Relaxed surfaces of CuGaSi2As4 (I-4)

Miller indices refer to the conventional cell with roughly a = 5.5 Å, c = 10.9 Å. A slab's termination, or an adsorbate's site, needn't be the most stable one. Unless it was free, the lattice is the bulk crystal's, which may come from another functional.

A (110) slab (12 As, 3 Cu, 3 Ga and 6 Si atoms), relaxed in r2SCAN with the first 8 atoms held:
24
Lattice="6.7291 0 0 -2.1546 6.3749 0 0 0 24.0136" pbc="T T F"
Cu 0 0 11.048
As 0.07 2.351 10.993
Si 2.287 3.187 11.048
As 2.37 5.556 11.103
Si 3.365 0 13.01
As 3.322 2.377 13.02
Ga -1.077 3.187 13.01
As -1.055 5.654 12.999
As 2.25 5.663 6.868
As -0.105 2.417 7.057
Cu 1.938 3.46 7.617
Si 6.34 0.182 7.663
Si -1.046 3.171 9.05
Ga 1.283 6.347 9.004
As 3.409 2.449 9.108
As -1.051 5.546 9.11
As 2.358 5.517 14.906
Si -0.019 0.068 14.97
As 0.136 2.443 15.056
Cu 2.628 3.089 15.237
Si 5.032 3.313 16.281
Ga 3.03 0.294 16.457
As -1.318 5.577 17.004
As 3.307 2.434 17.51

A (100) slab (16 As, 4 Cu, 4 Ga and 8 Si atoms), relaxed in r2SCAN:
32
Lattice="5.5482 0 0 0 10.9344 0 0 0 25.3293" pbc="T T F"
As 4.525 10.286 7.11
As 0.763 1.175 7.219
Si 2.712 0.216 8.533
Si 5.124 2.901 8.604
Cu 3.512 4.573 8.753
Ga 5.239 8.788 8.903
As 1.378 4.043 9.754
As 4.159 6.727 9.788
As 1.643 9.576 9.957
As 4.115 1.332 10.063
Si 0.088 5.414 11.197
Cu 0.01 10.791 11.201
Si 2.856 8.061 11.3
Ga 2.671 2.722 11.361
As 1.492 6.682 12.627
As 4.122 9.578 12.642
As 1.282 1.215 12.702
As 4.2 4.111 12.688
Si 5.467 2.594 14.029
Ga 0.103 8.19 13.968
Cu 2.764 5.324 14.128
Si 2.686 10.881 14.132
As 4.208 6.799 15.267
As 1.131 4.109 15.372
As 4.164 1.26 15.541
As 1.396 9.511 15.575
Ga 3.083 3.321 16.426
Cu 4.81 10.04 16.577
Si 3.198 8.368 16.726
Si 0.063 5.683 16.796
As 2.011 6.642 18.111
As 3.798 4.819 18.219

A (001) slab (24 As, 6 Cu, 6 Ga and 12 Si atoms), relaxed in r2SCAN with the first 16 atoms held:
48
Lattice="7.8463 0 0 0 7.8463 0 0 0 29.2281" pbc="T T F"
Si 0 0 12.537
Cu 3.923 0 12.537
Cu 0 3.923 12.537
Si 3.923 3.923 12.537
As 1.972 0.055 13.851
As 1.951 3.868 13.851
As 5.895 3.978 13.851
As 5.874 7.791 13.851
Si 1.962 1.962 15.271
Ga 5.885 1.962 15.271
Ga 1.962 5.885 15.271
Si 5.885 5.885 15.271
As 0.055 1.951 16.691
As 3.868 1.972 16.691
As 3.978 5.874 16.691
As 7.791 5.895 16.691
Si 3.895 0.874 7.39
Si 0.028 3.049 7.39
Cu 0.023 0.82 7.551
Cu 3.901 3.103 7.551
As 1.923 4.058 8.276
As 2 7.712 8.276
As 5.841 0.025 8.375
As 5.929 3.898 8.375
Ga 1.962 1.962 9.737
Si 5.885 1.962 9.818
Si 1.962 5.885 9.795
Ga 5.885 5.885 9.819
As 3.961 1.937 11.229
As 7.809 1.986 11.229
As 0.058 5.872 11.213
As 3.865 5.897 11.213
Cu -0.001 0 18.038
Si 3.924 0 17.997
Cu 3.924 3.923 18.038
Si 7.846 3.923 17.997
As 5.847 0.042 19.323
As 5.922 3.881 19.323
As 1.924 3.966 19.321
As 1.999 7.803 19.321
Si 5.885 1.962 20.744
Si 1.962 5.885 20.744
Ga 1.962 1.962 20.822
Ga 5.885 5.885 20.824
As 7.777 1.267 22.144
As 3.992 2.656 22.144
As 3.853 5.186 22.144
As 0.07 6.583 22.144

A (102) slab (24 As, 6 Cu, 6 Ga and 12 Si atoms), relaxed in r2SCAN with the first 16 atoms held:
48
Lattice="5.5482 0 0 0 15.5785 0 0 0 24.0061" pbc="T T F"
Si 0 3.837 11.024
As 4.115 5.725 11.008
Ga 0 7.732 11.024
As 4.13 9.75 11.03
Cu 0 11.627 11.024
As 4.208 13.559 10.964
Si 0 15.521 11.024
As 4.193 1.894 11.095
As 1.434 3.794 12.911
Cu 2.774 1.861 12.971
Si 2.774 5.756 12.971
As 1.418 7.708 13.042
Si 2.774 9.651 12.971
As 1.341 11.538 12.955
Ga 2.774 13.545 12.971
As 1.356 15.563 12.977
As 4.197 5.824 6.591
As 3.934 2.075 6.865
As 3.917 13.65 6.94
As 3.994 9.599 7.099
Cu 5.009 0.086 7.563
Si 4.988 3.935 7.675
Si 5.081 7.61 7.722
Ga 5.17 11.733 7.684
Cu 3.107 5.805 8.813
Ga 2.789 1.876 9.001
As 1.473 7.621 9.048
Si 2.842 13.655 8.998
As 1.298 15.493 9.026
As 1.366 3.999 9.077
Si 2.725 9.69 9.092
As 1.481 11.678 9.199
As 4.25 1.766 14.809
Ga 5.483 3.856 14.886
As 4.127 5.92 14.892
As 4.282 9.555 14.871
Si 0.053 11.587 15.002
As 4.157 13.49 15.018
Si 0.042 15.369 14.951
Cu 0.333 7.62 15.175
Si 2.392 1.871 16.096
Si 2.212 5.931 16.262
Ga 2.341 9.623 16.429
Cu 2.285 13.51 16.414
As 1.285 0.01 16.915
As 1.336 3.83 16.923
As 1.094 11.583 17.065
As 1.331 7.648 17.431

A (121) slab (20 As, 5 Cu, 5 Ga and 10 Si atoms), relaxed in r2SCAN with the first 14 atoms held:
40
Lattice="6.7291 0 0 0.1326 10.3358 0 0 0 25.9002" pbc="T T F"
Cu 2.287 4.438 10.966
As 3.475 8.803 11.307
Si 1.21 8.131 11.571
As 2.217 2.284 11.909
Si 6.729 1.489 12.176
As 1.252 5.928 12.463
Ga 5.652 5.183 12.781
As 6.779 9.613 13.024
Cu 4.574 8.876 13.386
As 5.63 2.905 13.727
Si 3.365 2.234 13.991
As 4.504 6.722 14.329
Si 2.287 5.927 14.596
As 3.407 0.031 14.883
As 4.292 4.258 7.208
As 3.738 6.726 7.512
As 2.528 0.694 7.885
Si 2.474 2.953 7.965
Ga 1.555 6.559 8.531
Cu 0.473 0.219 8.882
As 0.951 4.32 8.95
Si 5.442 3.715 9.256
As 6.83 8.278 9.439
Si 4.587 7.308 9.716
As 5.601 1.469 10.027
Ga 3.237 0.723 10.285
As 4.468 5.211 10.733
Ga 1.218 9.622 15.218
As 2.136 3.706 15.421
Cu 6.557 3.143 15.934
As 1.098 7.305 16.11
Si 5.539 6.626 16.481
As 6.696 0.922 16.738
Si 4.683 10.257 17.039
Ga 3.845 3.448 17.178
As 5.816 4.629 17.67
Cu 2.422 8.17 17.835
As 4.739 8.161 18.073
Si 1.687 10.279 18.198
As 3.403 1.398 18.496

A (211) slab (20 As, 5 Cu, 5 Ga and 10 Si atoms), relaxed in r2SCAN with the first 16 atoms held:
40
Lattice="6.7291 0 0 -0.1326 10.3358 0 0 0 25.9172" pbc="T T F"
Cu 4.442 1.46 10.7
As 2.237 2.239 10.96
Si 3.232 8.102 11.304
As 0.967 8.765 11.588
Si 2.155 4.409 11.909
As -0.062 5.162 12.278
Ga 1.077 0.715 12.514
As 5.477 1.469 12.812
Cu 6.597 7.358 13.119
As 4.392 8.136 13.379
Si 5.519 3.664 13.724
As 3.254 4.327 14.008
Si 4.309 10.306 14.329
As 2.225 0.724 14.698
Ga 3.232 6.613 14.934
As 0.902 7.367 15.232
As 2.19 3.655 7.391
As 0.938 0.029 7.861
Si 3.976 2.334 7.914
As 6.523 6.761 8.219
Ga 3.318 0.072 8.264
Cu 1.799 5.648 8.616
Si 1.063 2.203 8.848
As 5.649 3.026 9.303
Si 0.016 8.73 9.415
Ga 5.65 5.389 10.007
As 4.549 9.519 9.98
As 3.246 5.909 10.412
Cu 2.396 2.946 15.802
As 0.024 3.656 15.807
Si 1.036 9.443 16.309
As 5.384 10.229 16.465
Si -0.072 5.865 16.719
Ga 5.036 2.291 16.894
As 4.474 6.618 17.109
Cu 3.79 8.85 17.503
Si 2.992 4.977 17.805
As 3.067 2.731 18.177
As 1.703 8.794 18.508
As 1.197 6.254 18.7

A (103) slab (32 As, 8 Cu, 8 Ga and 16 Si atoms), relaxed in r2SCAN with the first 22 atoms held:
64
Lattice="10.3366 0 0 2.978 10.6893 0 0 0 26.3251" pbc="T T F"
As 4.39 0.249 11.278
As 5.879 5.594 11.278
Cu 7.272 3.733 11.639
Cu 8.761 9.078 11.639
As 9.469 4.513 11.958
As 10.958 9.858 11.958
Si 10.952 2.708 12.401
Si 12.441 8.053 12.401
As 2.809 3.504 12.852
As 4.298 8.849 12.852
Si 4.294 1.683 13.163
Si 5.783 7.028 13.163
As 6.465 2.567 13.516
As 7.954 7.911 13.516
Ga 7.974 0.658 13.924
Ga 9.463 6.003 13.924
As 10.26 1.494 14.324
As 11.749 6.839 14.324
Cu 2.805 4.978 14.686
Cu 4.294 10.323 14.686
As 3.513 0.413 15.005
As 5.002 5.758 15.005
As 4.975 0.253 7.462
As 5.968 5.013 7.705
Si 2.65 0.218 7.894
As 11.739 9.938 7.991
As 10.41 4.293 8.065
Ga 8.04 3.842 8.424
Ga 9.459 9.256 8.426
Cu 1.563 2.266 8.508
As 3.998 3.593 8.718
As 5.014 8.743 8.795
Cu 2.722 8.307 8.975
Si 6.439 6.785 9.306
Si 5.105 1.589 9.391
As 8.694 7.433 9.802
As 7.312 2.141 9.944
Si 8.805 0.328 10.04
Si 10.28 5.618 10
As 0.628 1.312 10.479
As 2.073 6.639 10.453
Ga 3.612 4.754 10.851
Ga 5.072 10.098 10.887
Si 8 9.284 15.41
Si 6.445 3.962 15.454
As 8.634 4.774 15.933
As 10.175 10.115 15.917
Si 9.947 2.833 16.245
Si 11.651 8.227 16.253
As 1.864 3.544 16.389
As 3.584 8.918 16.514
Ga 3.628 1.944 16.921
Ga 5.239 7.115 17.044
Cu 9.147 6.534 17.377
As 7.457 8.183 17.447
As 5.646 3.172 17.557
Si 2.43 5.368 17.573
Si 0.751 0.114 17.77
Cu 6.783 0.75 17.838
As 9.28 1.548 18.105
As 11.255 7.03 18.229
Si 7.775 10.321 18.515
As 4.549 5.251 18.594
As 2.73 0.748 18.914

A (101) slab (24 As, 6 Cu, 6 Ga and 12 Si atoms), relaxed in r2SCAN with the first 24 atoms held:
48
Lattice="6.7291 0 0 -2.1546 10.1096 0 0 0 29.6189" pbc="T T F"
Cu 4.442 1.035 11.417
Cu 0 6.09 11.417
As 3.407 3.06 12.018
As -1.035 8.115 12.018
Ga 1.077 2.557 12.654
Ga 3.365 7.612 12.654
As -0.07 4.65 13.276
As 2.217 9.705 13.276
Si 4.442 4.08 13.89
Si 0 9.135 13.89
As 1.055 1.01 14.574
As 3.343 6.065 14.574
Si 5.519 0.547 15.127
Si 1.077 5.602 15.127
As 4.359 2.544 15.694
As -0.083 7.599 15.694
Cu 2.155 2.07 16.364
Cu 4.442 7.125 16.364
As 1.12 4.095 16.965
As 3.407 9.15 16.965
Ga 5.519 3.592 17.601
Ga 1.077 8.647 17.601
As 2.084 0.63 18.224
As 4.372 5.685 18.224
As 1.501 6.478 7.35
As 2.125 4.139 8.172
Ga -0.685 6.83 8.328
As 4.592 8.757 8.258
Si 2.387 8.043 9.015
Si 0.221 3.279 9.267
As 3.439 0.017 9.375
As 5.479 4.971 9.703
Si -0.88 9.611 10.128
Si 3.228 4.634 10.269
As -0.032 1.47 10.707
As 2.2 6.624 10.857
Si 6.641 0.009 18.896
Si 2.147 5.094 18.879
As 5.486 2.013 19.478
As 1.024 7.14 19.589
Si -1.297 6.75 20.116
Si 3.359 1.092 20.181
As 2.104 3.285 20.631
Cu 2.089 9.022 20.66
As 4.465 8.813 20.823
Cu -0.305 3.566 20.987
Ga 4.027 4.365 21.513
As -0.882 5.571 22.181
